Relaxed structures from a DFT study of these cases:
- an O vacancy with added N near the interface of amorphous Al2O3 on amorphous InGaZnO4
- an O vacancy near the interface of amorphous Al2O3 on amorphous InGaZnO4

They can include metastable forms and reference structures, such as a clean host or a free molecule. Learned potentials proposed many of the starting structures, and made any amorphous part.

A periodic cell (Al52Ga20In20NO157Zn20, charge +3), relaxed in r2SCAN:
270
Lattice="11 0 0 0 11 0 0 0 25.6374" pbc="T T T"
O 7.572 9.473 0.24
O 0.277 9.907 0.249
Ga 8.286 3.748 0.28
In 2.579 3.948 0.505
Zn 6.932 0.234 0.705
Zn 3.542 0.536 0.689
O 5.699 7.173 0.668
Ga 5.686 5.285 1.095
O 8.968 5.307 1.111
In 3.57 7.506 1.091
O 1.39 7.715 1.15
In 9.412 9.088 1.062
O 5.844 3.228 1.186
In 10.957 6.139 1.176
O 3.835 5.38 1.349
O 9.105 2.74 1.631
Zn 0.025 2.881 1.646
O 3.346 9.805 1.61
O 0.392 0.961 1.744
O 3.074 2.198 1.658
Zn 1.466 9.639 1.851
O 0.924 4.476 2.2
O 5.827 0.294 2.383
O 9.637 7.533 2.545
O 8.783 10.621 2.457
Ga 5.796 2.128 2.592
O 6.388 5.546 2.89
Zn 8.439 5.82 2.967
Ga 10.363 0.293 3.099
O 4.296 7.686 3.107
Ga 2.838 2.024 3.454
Zn 8.86 2.869 3.536
O 0.392 9.723 3.506
In 4.276 9.881 3.5
O 1.041 6.716 3.741
O 7.154 2.118 3.849
O 4.588 2.7 3.909
Zn 4.962 4.704 3.977
Ga 1.323 4.869 3.994
Ga 10.72 7.982 3.987
In 7.362 10.919 4.126
O 2.915 0.364 4.184
O 9.359 4.557 4.25
Zn 2.862 7.12 4.269
In 6.033 7.318 4.309
O 1.629 3.007 4.383
O 10.104 1.475 4.489
O 6.021 9.377 4.48
O 3.191 5.197 4.595
O 7.928 6.885 5.018
Zn 1.6 10.191 5.034
O 2.949 8.826 5.129
Ga 5.691 2.418 5.513
O 8.761 10.06 5.464
O 6.145 4.244 5.58
Zn 0.131 2.939 5.679
O 10.64 8.127 5.795
O 6.544 0.877 5.929
O 0.835 4.904 5.924
In 8.316 4.987 5.968
O 5.049 6.813 6.145
In 2.778 4.067 6.418
In 9.753 0.548 6.472
O 4.12 2.349 6.613
In 8.649 8.245 6.594
Zn 0.28 6.536 6.745
O 0.815 10.758 6.726
In 3.853 8.277 6.944
O 9.702 2.643 7.024
Zn 2.711 0.923 7.098
O 1.486 2.534 7.205
Zn 5.666 5.363 7.336
O 4.111 10.376 7.321
O 9.397 6.291 7.402
O 1.727 7.681 7.61
In 6.32 10.799 7.647
O 7.427 4.434 7.793
O 7.012 8.796 7.789
Ga 0.783 9.291 7.875
O 8.406 0.404 8.115
O 4.002 4.524 8.089
In 8.067 2.53 8.509
O 6.057 1.865 8.634
Ga 4.383 2.679 8.565
O 10.084 9.043 8.61
In 0.212 3.044 8.804
Zn 8.536 5.503 9.029
O 3.294 1.145 9.12
O 4.154 8.299 9.073
O 5.903 6.101 9.216
Ga 3.837 10.207 9.231
O 1.911 9.749 9.347
O 10.91 1.12 9.553
Zn 2.21 7.62 9.581
In 6.293 8.143 9.646
O 9.399 3.796 9.657
O 5.672 10.359 9.792
In 9.332 10.891 9.949
O 1.645 3.887 10.045
Zn 1.606 0.508 10.111
Ga 9.958 7.898 10.125
Ga 4.597 5.254 10.193
O 8.291 7.05 10.215
O 4.5 3.392 10.38
O 0.46 6.917 10.351
Zn 6.099 1.228 10.52
O 8.046 1.471 10.567
O 3.151 6.384 10.735
Ga 2.86 2.985 11.193
O 9.728 9.358 11.292
In 1.175 5.344 11.589
O 2.151 1.389 11.696
In 9.154 2.789 11.725
O 3.397 9.346 11.792
O 5.408 5.868 11.917
Zn 7.503 6.272 11.941
Ga 4.211 7.495 11.918
O 5.908 8.415 11.926
O 5.205 1.188 12.178
O 10.866 3.735 12.281
O 8.139 4.545 12.392
Zn 5.029 10.291 12.367
O 2.832 4.24 12.535
O 10.13 1.075 12.771
Ga 0.953 1.229 13.063
Ga 9.793 8.928 13.092
O 8.315 7.711 13.205
Ga 2.309 9.118 13.301
Zn 4.364 4.932 13.384
O 0.56 8.285 13.38
O 3.29 7.336 13.476
Ga 5.891 2.024 13.627
O 0.61 5.62 13.627
O 7.771 2.185 13.711
Ga 6.704 8.391 13.757
O 5.893 3.865 13.903
O 1.558 10.739 13.924
O 6.265 10.141 14.028
Al 0.059 4.019 14.093
Al 7.763 4.059 14.058
O 1.03 2.544 14.297
Al 0.664 7.006 14.621
O 9.489 9.929 14.585
In 9.293 1.062 14.772
O 9.425 3.795 14.839
O 7.469 5.571 15.041
O 3.16 9.232 15.072
O 5.75 7.592 15.221
N 5.298 1.486 15.341
O 4.137 5.687 15.313
Al 3.674 7.508 15.304
O 10.226 7.24 15.589
Al 6.188 10.883 15.634
O 1.992 6.801 15.716
Al 1.998 10.425 15.665
Al 5.832 5.72 15.834
O 3.048 3.43 15.851
O 0.65 4.282 16.043
Al 8.667 6.489 16.03
Al 1.405 2.531 16.068
Al 2.435 5.079 16.069
Al 9.853 8.976 16.053
O 7.81 0.336 16.199
O 2.297 1.02 16.287
O 10.549 1.877 16.424
O 8.207 8.241 16.356
O 0.492 9.669 16.362
Al 4.563 2.807 16.464
Al 9.812 3.573 16.664
O 5.754 4.119 16.761
O 5.553 9.731 16.793
Al 6.543 8.217 16.95
O 8.082 2.819 17.235
O 8.945 5.158 17.195
O 3.967 7.66 17.285
O 6.657 6.392 17.381
Al 7.288 4.34 17.619
O 2.743 10.168 17.665
Al 7.881 1.162 17.773
O 2.498 5.224 17.844
Al 4.205 9.307 17.846
O 4.271 1.992 17.982
O 1.53 2.578 18.047
Al 0.992 9.585 18.077
Al 2.643 1.065 18.164
Al 2.747 6.881 18.335
O 10.325 3.514 18.492
O 6.474 0.544 18.65
O 1.378 7.947 18.564
O 10.191 9.096 18.551
O 9.325 0.809 18.732
Al 10.887 1.787 18.658
Al 1.168 4.295 18.655
O 6.77 8.506 18.728
O 0.888 0.21 18.823
O 0.128 5.739 18.943
Al 9.449 5.034 19.229
Al 7.21 6.789 19.164
O 7.479 4.745 19.335
Al 10.699 7.447 19.263
O 8.958 6.833 19.352
Al 5.116 1.529 19.492
O 4.557 9.346 19.633
Al 9.475 10.302 19.653
Al 6.386 9.979 19.799
O 3.325 0.887 19.905
O 3.473 6.734 19.943
O 1.895 4.227 20.347
O 5.959 6.392 20.365
O 0.449 1.915 20.451
O 5.989 2.811 20.473
O 7.995 10.195 20.524
Al 0.993 0.194 20.718
Al 4.851 7.768 20.748
Al 6.158 4.626 20.802
O 5.566 0.358 20.89
O 2.085 9.75 20.855
O 9.761 4.693 20.959
Al 2.965 5.466 21.049
O 0.121 7.466 21.004
Al 3.773 10.481 20.958
O 10.464 10.347 21.072
Al 1.312 2.986 21.492
O 6.2 8.789 21.468
O 4.382 4.583 21.661
Al 6.594 1.659 21.833
Al 0.046 5.749 21.837
Al 1.688 8.193 21.794
O 3.619 8.216 22.024
O 1.812 6.288 22.123
Al 7.594 9.621 22.15
O 8.262 2.332 22.258
O 7.186 4.853 22.314
Al 8.853 4.165 22.404
O 1.006 0.469 22.531
O 2.703 2.449 22.513
O 0.457 3.986 22.643
O 3.874 10.919 22.774
Al 4.147 3.368 22.936
Al 10.61 10.241 22.872
O 6.997 0.108 23.03
O 9.066 9.074 22.991
O 5.613 2.392 23.148
O 9.784 5.944 23.096
Al 2.475 0.845 23.318
O 0.769 8.854 23.279
O 5.024 6.431 23.643
Al 6.587 5.755 23.725
Al 4.151 7.911 23.658
Al 9.277 7.464 23.776
Al 5.355 10.827 23.764
Al 8.689 1.689 23.875
O 10.001 0.519 24.187
O 9.315 3.536 24.203
O 7.582 7.161 24.212
Al 0.104 3.926 24.34
O 5.365 9.119 24.268
O 4.063 3.477 24.703
O 2.825 8.037 24.777
O 2.147 0.522 24.977
Al 5.708 2.635 25.039
Al 1.044 8.392 25.025
O 6.698 4.606 25.11
O 7.515 1.954 25.209
O 0.996 5.144 25.225
O 10.268 7.655 25.244
Al 6.561 8.216 25.219
O 5.202 0.805 25.256
O 0.583 2.568 25.351
Al 0.44 0.736 25.505

A periodic cell (Al52Ga20In20NO157Zn20, charge +4, net moment 1 μB), relaxed in r2SCAN:
270
Lattice="11 0 0 0 11 0 0 0 25.6374" pbc="T T T"
O 7.555 9.483 0.218
O 0.281 9.918 0.216
Ga 8.294 3.689 0.29
In 2.573 3.939 0.486
Zn 6.919 0.264 0.603
O 5.662 7.193 0.618
Zn 3.561 0.525 0.652
Ga 5.701 5.306 1.023
O 8.986 5.279 0.999
In 9.406 9.077 0.983
In 10.942 6.134 1.108
In 3.569 7.488 1.088
O 1.397 7.709 1.141
O 5.889 3.223 1.163
O 3.854 5.348 1.387
Zn 10.945 2.93 1.632
O 0.419 0.997 1.725
O 3.152 2.181 1.667
O 9.046 2.635 1.663
O 3.266 9.886 1.678
Zn 1.402 9.618 1.835
O 0.909 4.511 2.162
O 5.783 0.265 2.303
O 8.784 10.555 2.449
Ga 5.664 2.099 2.528
O 9.577 7.523 2.474
O 6.385 5.641 2.804
Zn 8.394 5.781 2.797
Ga 10.333 0.354 3.018
O 4.247 7.744 3.118
Ga 2.809 2.069 3.444
Zn 8.733 2.876 3.545
O 0.307 9.742 3.472
In 4.126 9.93 3.554
Zn 4.88 4.78 3.8
O 0.958 6.75 3.776
O 7.024 2.004 3.854
O 4.557 2.754 3.884
Ga 10.604 7.985 3.937
In 7.313 10.847 3.929
Ga 1.268 4.908 3.966
O 9.242 4.598 4.196
O 1.538 3.039 4.274
Zn 2.786 7.162 4.253
In 5.97 7.392 4.298
O 2.839 0.5 4.449
O 9.997 1.444 4.463
O 3.14 5.234 4.557
O 5.861 9.524 4.583
O 7.858 7.095 5.027
O 2.812 8.912 5.098
Zn 1.362 10.176 5.073
Ga 5.872 2.645 5.424
O 6.148 4.47 5.381
Zn 0.163 2.894 5.612
O 10.502 8.224 5.738
O 8.262 10.184 5.725
O 0.813 4.92 5.93
In 8.197 5.178 5.865
O 4.992 6.95 6.149
In 9.565 0.593 6.431
O 7.082 1.589 6.353
In 2.785 4.147 6.395
Zn 2.969 1.03 6.47
O 4.309 2.471 6.539
Zn 0.235 6.604 6.673
In 8.578 8.28 6.675
O 0.514 10.751 6.705
In 3.757 8.4 6.872
O 9.826 2.635 7.015
O 1.614 2.438 7.059
O 4.262 10.575 7.168
Zn 5.571 5.528 7.368
O 9.363 6.358 7.385
In 6.486 10.91 7.471
O 1.639 7.782 7.587
O 7.338 4.588 7.71
O 7.021 8.934 7.948
Ga 0.668 9.352 7.893
In 7.942 2.643 8.14
O 3.977 4.568 8.06
O 8.455 0.524 8.351
Ga 4.396 2.753 8.497
O 6.055 1.896 8.732
In 0.217 2.896 8.65
O 10.033 9.075 8.762
O 4.053 8.483 8.938
Zn 8.492 5.525 9
Ga 3.792 10.456 9.008
O 3.312 1.328 9.244
O 1.892 9.959 9.22
O 5.904 6.22 9.333
O 9.285 3.669 9.545
Zn 2.275 7.792 9.595
In 6.09 8.263 9.662
O 1.618 3.746 9.92
O 5.457 10.416 9.944
O 10.769 1.322 10.029
Zn 1.541 0.578 10.146
In 9.296 10.848 10.111
Ga 9.969 7.861 10.228
O 4.584 3.428 10.383
Ga 4.747 5.275 10.39
O 8.411 6.883 10.377
O 0.579 7.031 10.37
Zn 5.966 1.379 10.518
O 3.246 6.423 10.71
Ga 2.912 2.897 11.057
O 7.93 1.095 11.306
In 1.316 5.337 11.305
O 9.773 9.304 11.448
In 9.404 2.842 11.505
O 2.236 1.336 11.768
O 3.134 9.158 11.782
Zn 4.631 10.341 11.869
Zn 7.574 6.047 12.026
Ga 4.178 7.467 12.019
O 5.756 8.551 12.031
O 5.405 5.852 12.14
O 5.331 1.044 12.302
O 10.8 4.235 12.252
O 2.746 4.181 12.379
O 7.966 4.181 12.445
O 10.182 1.34 12.928
Ga 7.026 0.889 12.954
Ga 1.045 1.23 13.148
Ga 9.785 8.768 13.222
O 8.265 7.609 13.266
Zn 3.926 5.144 13.44
Ga 2.182 9.006 13.36
O 0.527 8.032 13.509
O 3.232 7.206 13.564
Ga 6.683 8.434 13.699
Al 0.151 4 13.944
O 1.466 10.659 13.96
O 6.742 10.312 14.066
O 7.63 2.059 14.235
Al 8.012 3.853 14.157
O 1.064 2.575 14.376
O 1.154 5.364 14.359
O 9.603 9.879 14.651
O 4.414 1.412 14.801
In 9.523 0.995 14.945
O 9.629 3.801 14.875
Al 0.699 6.96 14.921
O 7.383 5.304 15.036
O 3.177 9.204 15.027
O 5.761 7.614 15.163
O 4.163 5.652 15.303
Al 3.725 7.513 15.365
N 5.321 1.433 15.498
O 10.184 7.169 15.749
Al 2.029 10.382 15.699
Al 6.558 10.81 15.759
O 2.988 3.462 15.867
Al 2.196 5.065 15.922
Al 5.838 5.738 15.86
Al 8.557 6.462 16.14
O 2.065 6.897 16.064
Al 1.421 2.488 16.168
Al 9.855 8.963 16.223
O 2.294 0.975 16.31
O 8.165 8.289 16.276
O 8.093 0.207 16.412
O 0.559 9.588 16.376
O 10.611 1.853 16.523
O 0.669 4.221 16.594
O 5.588 9.755 16.72
Al 9.89 3.558 16.764
Al 6.541 8.221 16.946
O 5.659 4.28 16.973
O 8.058 2.757 17.217
O 8.935 5.072 17.197
Al 4.029 3.665 17.253
O 6.832 6.439 17.272
O 4.159 7.645 17.282
O 2.807 10.113 17.635
Al 7.304 4.263 17.661
O 2.826 5.047 17.806
Al 7.947 1.154 17.907
Al 4.289 9.306 17.869
O 4.26 2.133 18.037
O 1.585 2.495 18.137
Al 1.061 9.539 18.095
Al 2.658 1.004 18.183
Al 2.809 6.832 18.221
Al 1.138 4.253 18.525
O 10.2 9.061 18.45
O 6.451 0.519 18.607
O 10.283 3.433 18.6
O 1.449 7.91 18.57
O 6.776 8.498 18.702
O 0.926 0.151 18.843
Al 10.925 1.75 18.767
O 0.176 5.718 18.816
O 9.37 0.796 18.852
Al 9.498 5.021 19.235
Al 7.269 6.789 19.167
Al 10.762 7.392 19.244
O 7.505 4.751 19.336
O 9.005 6.821 19.28
Al 5.138 1.508 19.508
O 4.594 9.321 19.634
Al 9.514 10.228 19.657
Al 6.402 9.945 19.837
O 3.413 0.796 19.856
O 3.502 6.709 19.871
O 1.896 4.225 20.265
O 5.985 6.38 20.32
O 6.034 2.801 20.439
O 0.497 1.855 20.505
O 8.026 10.139 20.507
Al 4.867 7.728 20.737
Al 1 0.138 20.758
Al 6.176 4.619 20.798
O 2.093 9.713 20.826
O 5.627 0.347 20.89
O 9.804 4.722 20.953
Al 2.964 5.459 20.993
O 0.125 7.448 20.974
Al 3.781 10.402 20.971
O 10.484 10.284 21.077
O 6.229 8.765 21.448
Al 1.341 3.016 21.452
O 4.393 4.561 21.594
Al 6.631 1.664 21.824
Al 0.09 5.772 21.827
Al 1.68 8.142 21.755
O 3.643 8.242 21.984
O 1.868 6.269 22.115
O 8.292 2.338 22.227
Al 7.615 9.606 22.152
O 7.216 4.859 22.291
Al 8.893 4.187 22.391
O 2.719 2.437 22.468
O 1.029 0.394 22.556
O 0.494 3.987 22.623
O 3.886 10.922 22.748
Al 4.149 3.38 22.903
Al 10.629 10.197 22.884
O 7.024 0.104 23.018
O 9.078 9.06 23.006
O 5.624 2.413 23.113
O 9.822 5.917 23.11
Al 2.492 0.849 23.3
O 0.784 8.803 23.263
O 5.04 6.433 23.565
Al 4.16 7.903 23.625
Al 6.593 5.756 23.693
Al 5.37 10.832 23.724
Al 8.729 1.707 23.843
Al 9.292 7.437 23.762
O 10.02 0.524 24.181
O 9.341 3.518 24.184
O 7.593 7.154 24.203
O 5.375 9.126 24.222
Al 0.12 3.954 24.313
O 4.06 3.486 24.677
O 2.858 8.057 24.782
O 2.163 0.559 24.966
Al 5.724 2.671 24.994
Al 1.07 8.384 25
O 6.681 4.59 25.068
O 5.203 0.823 25.207
O 7.522 1.955 25.157
O 1.035 5.168 25.186
O 10.287 7.656 25.222
Al 6.554 8.221 25.183
O 0.6 2.607 25.358
Al 0.455 0.763 25.483

A periodic cell (Al52Ga20In20NO157Zn20, charge +2, net moment 1 μB), relaxed in r2SCAN:
270
Lattice="11 0 0 0 11 0 0 0 25.6374" pbc="T T T"
O 7.573 9.504 0.232
Ga 8.29 3.751 0.309
O 0.274 9.933 0.251
In 2.574 3.957 0.506
O 5.69 7.21 0.639
Zn 6.937 0.27 0.682
Zn 3.549 0.538 0.667
In 9.408 9.103 1.048
Ga 5.689 5.325 1.063
O 8.983 5.322 1.072
In 3.579 7.536 1.074
O 1.397 7.734 1.14
O 5.857 3.245 1.179
In 10.956 6.155 1.164
O 3.837 5.402 1.337
O 9.057 2.656 1.623
Zn 10.955 2.908 1.634
O 3.321 9.839 1.62
O 3.105 2.2 1.65
O 0.406 0.987 1.755
Zn 1.446 9.652 1.856
O 0.924 4.466 2.178
O 5.807 0.279 2.366
O 9.621 7.55 2.518
O 8.774 10.599 2.492
Ga 5.74 2.116 2.556
O 6.386 5.6 2.85
Zn 8.426 5.823 2.897
Ga 10.351 0.32 3.083
O 4.302 7.743 3.094
Ga 2.822 2.012 3.436
Zn 8.801 2.883 3.51
O 0.366 9.736 3.509
In 4.231 9.912 3.514
O 1.008 6.714 3.693
O 7.102 2.088 3.829
O 4.567 2.692 3.894
Zn 4.954 4.723 3.919
Ga 1.306 4.876 3.962
Ga 10.699 7.982 3.961
In 7.357 10.939 4.126
O 2.867 0.378 4.237
O 9.32 4.562 4.231
Zn 2.836 7.127 4.206
In 6.019 7.378 4.286
O 1.633 3.009 4.374
O 10.062 1.453 4.509
O 3.176 5.21 4.536
O 5.957 9.467 4.578
O 7.922 6.958 4.957
O 2.879 8.819 5.111
Zn 1.533 10.185 5.07
Ga 5.743 2.466 5.471
O 6.15 4.282 5.474
Zn 0.107 2.918 5.625
O 8.657 10.052 5.553
O 10.629 8.113 5.769
O 0.811 4.879 5.889
In 8.212 5.062 5.887
O 6.787 1.067 6.071
O 5.08 6.861 6.13
In 2.767 4.014 6.316
In 9.727 0.496 6.497
O 4.178 2.335 6.572
In 8.663 8.195 6.589
Zn 0.252 6.508 6.715
O 0.738 10.703 6.775
In 3.828 8.289 6.88
Zn 2.786 0.942 7.025
O 9.761 2.569 7.041
O 1.486 2.465 7.171
O 4.127 10.405 7.222
Zn 5.582 5.42 7.378
O 9.372 6.273 7.394
O 1.7 7.653 7.633
In 6.373 10.746 7.572
O 7.38 4.475 7.715
O 7.082 8.767 7.814
O 3.926 4.544 7.953
Ga 0.805 9.275 7.975
In 7.991 2.57 8.245
O 8.437 0.45 8.295
Ga 4.374 2.786 8.537
O 6.056 1.946 8.655
In 0.183 2.962 8.762
O 10.125 9.04 8.752
Zn 8.417 5.507 9.025
O 4.145 8.307 8.99
O 3.329 1.202 9.113
Ga 3.839 10.225 9.114
O 6.011 6.072 9.321
O 1.953 9.862 9.34
Zn 2.342 7.331 9.477
O 9.275 3.622 9.625
In 6.286 8.128 9.639
O 5.68 10.325 9.615
O 10.844 1.234 9.97
O 1.571 3.888 10.003
Zn 1.652 0.594 10.123
In 9.332 10.814 10.078
Ga 10.025 7.843 10.232
O 8.405 6.945 10.336
Zn 5.988 1.126 10.365
O 4.467 3.493 10.352
O 0.564 6.879 10.39
Ga 4.904 5.295 10.562
O 3.437 6.504 10.827
O 7.91 1.021 11.232
Ga 2.848 3.118 11.172
O 9.792 9.296 11.417
In 9.32 2.69 11.592
In 1.022 5.266 11.62
O 2.298 1.434 11.786
O 5.923 8.336 11.845
Ga 4.132 7.907 11.86
O 3.231 9.563 11.922
O 5.318 1.235 12.096
Zn 7.613 6.13 12.079
O 5.66 5.586 12.237
O 0.043 3.496 12.331
O 8.219 4.309 12.417
O 2.72 4.335 12.527
Zn 3.79 0.305 12.736
Ga 6.892 0.905 12.902
O 10.09 1.049 12.931
Ga 0.909 1.338 13.064
Ga 9.765 8.92 13.229
Zn 4.056 5.382 13.338
O 8.302 7.699 13.286
Ga 2.181 9.086 13.401
O 3.389 7.361 13.452
O 0.529 8.235 13.475
O 0.367 5.607 13.628
Ga 6.653 8.465 13.608
O 1.622 10.826 13.91
O 7.648 2.12 14.033
O 6.653 10.321 13.966
Al 0.133 3.945 14.133
Al 7.998 3.894 14.085
O 1.067 2.49 14.429
O 4.097 1.046 14.533
Al 0.596 6.931 14.69
O 9.574 9.912 14.738
O 9.534 3.648 14.906
O 7.455 5.415 14.937
In 9.432 1.041 14.974
O 5.784 7.647 15.13
O 3.115 9.219 15.085
N 5.121 1.362 15.338
O 4.182 5.702 15.309
Al 3.696 7.537 15.323
O 2.026 6.75 15.638
Al 6.311 10.944 15.637
O 10.236 7.211 15.723
Al 2.045 10.496 15.684
Al 5.87 5.726 15.784
O 3.072 3.454 15.902
Al 8.623 6.484 16.014
O 0.683 4.303 16.09
Al 2.46 5.077 16.132
Al 1.454 2.552 16.174
O 7.891 0.311 16.311
O 8.214 8.232 16.349
Al 9.903 8.961 16.255
O 2.244 1.028 16.429
O 0.582 9.675 16.375
Al 4.571 2.792 16.468
O 10.604 1.885 16.597
O 5.809 4.084 16.634
Al 9.854 3.575 16.745
O 5.576 9.744 16.694
Al 6.558 8.241 16.89
O 8.914 5.127 17.137
O 8.098 2.786 17.283
O 6.676 6.4 17.282
O 3.987 7.681 17.273
Al 7.295 4.301 17.595
O 2.824 10.181 17.718
Al 4.289 9.33 17.849
Al 7.901 1.151 17.862
O 2.532 5.273 17.887
O 4.314 2.023 18.014
O 1.569 2.642 18.13
Al 1.088 9.619 18.082
Al 2.663 1.09 18.224
Al 2.781 6.925 18.38
O 10.178 9.111 18.429
O 10.32 3.539 18.544
O 1.396 7.973 18.569
O 6.461 0.515 18.66
Al 10.905 1.81 18.673
Al 1.173 4.351 18.694
O 6.719 8.502 18.677
O 0.91 0.224 18.845
O 9.344 0.825 18.806
O 0.108 5.772 18.859
Al 7.204 6.794 19.125
Al 9.456 5.073 19.233
Al 10.708 7.452 19.248
O 7.462 4.771 19.293
O 8.943 6.863 19.296
Al 5.131 1.522 19.529
O 4.578 9.352 19.646
Al 9.502 10.283 19.639
Al 6.392 9.964 19.818
O 3.362 0.892 19.94
O 3.478 6.767 19.988
O 5.96 6.399 20.334
O 1.865 4.295 20.389
O 0.459 1.93 20.469
O 6.024 2.817 20.471
O 8.019 10.142 20.497
Al 0.986 0.212 20.734
Al 6.16 4.639 20.799
Al 4.871 7.774 20.774
O 2.068 9.765 20.843
O 5.604 0.359 20.915
O 9.769 4.747 20.953
O 0.117 7.49 20.979
Al 3.764 10.448 20.985
Al 2.961 5.505 21.105
O 10.469 10.344 21.067
Al 1.295 3.023 21.502
O 6.23 8.783 21.466
O 4.387 4.58 21.644
Al 6.623 1.678 21.84
Al 0.064 5.81 21.829
Al 1.662 8.198 21.778
O 3.635 8.314 22.011
Al 7.613 9.631 22.146
O 1.835 6.327 22.186
O 8.283 2.363 22.258
O 7.197 4.877 22.303
Al 8.884 4.218 22.408
O 1.001 0.475 22.541
O 2.687 2.478 22.518
O 0.429 4.005 22.652
O 3.874 10.959 22.779
Al 4.146 3.378 22.929
Al 10.613 10.25 22.874
O 7.022 0.123 23.025
O 9.075 9.093 23.002
O 5.613 2.403 23.139
O 9.793 5.961 23.104
Al 2.469 0.871 23.318
O 0.77 8.871 23.28
O 5.031 6.479 23.564
Al 4.154 7.952 23.64
Al 6.579 5.785 23.706
Al 5.367 10.867 23.747
Al 9.284 7.478 23.779
Al 8.71 1.731 23.876
O 10.006 0.545 24.194
O 9.315 3.558 24.218
O 7.584 7.186 24.204
Al 0.099 3.96 24.348
O 5.373 9.159 24.252
O 4.063 3.497 24.696
O 2.838 8.083 24.773
O 2.142 0.551 24.976
Al 5.717 2.671 25.028
Al 1.05 8.415 25.018
O 6.681 4.627 25.093
O 5.205 0.832 25.246
O 7.505 1.974 25.185
O 1.009 5.17 25.222
O 10.276 7.681 25.24
Al 6.562 8.249 25.201
O 0.583 2.597 25.359
Al 0.439 0.763 25.509
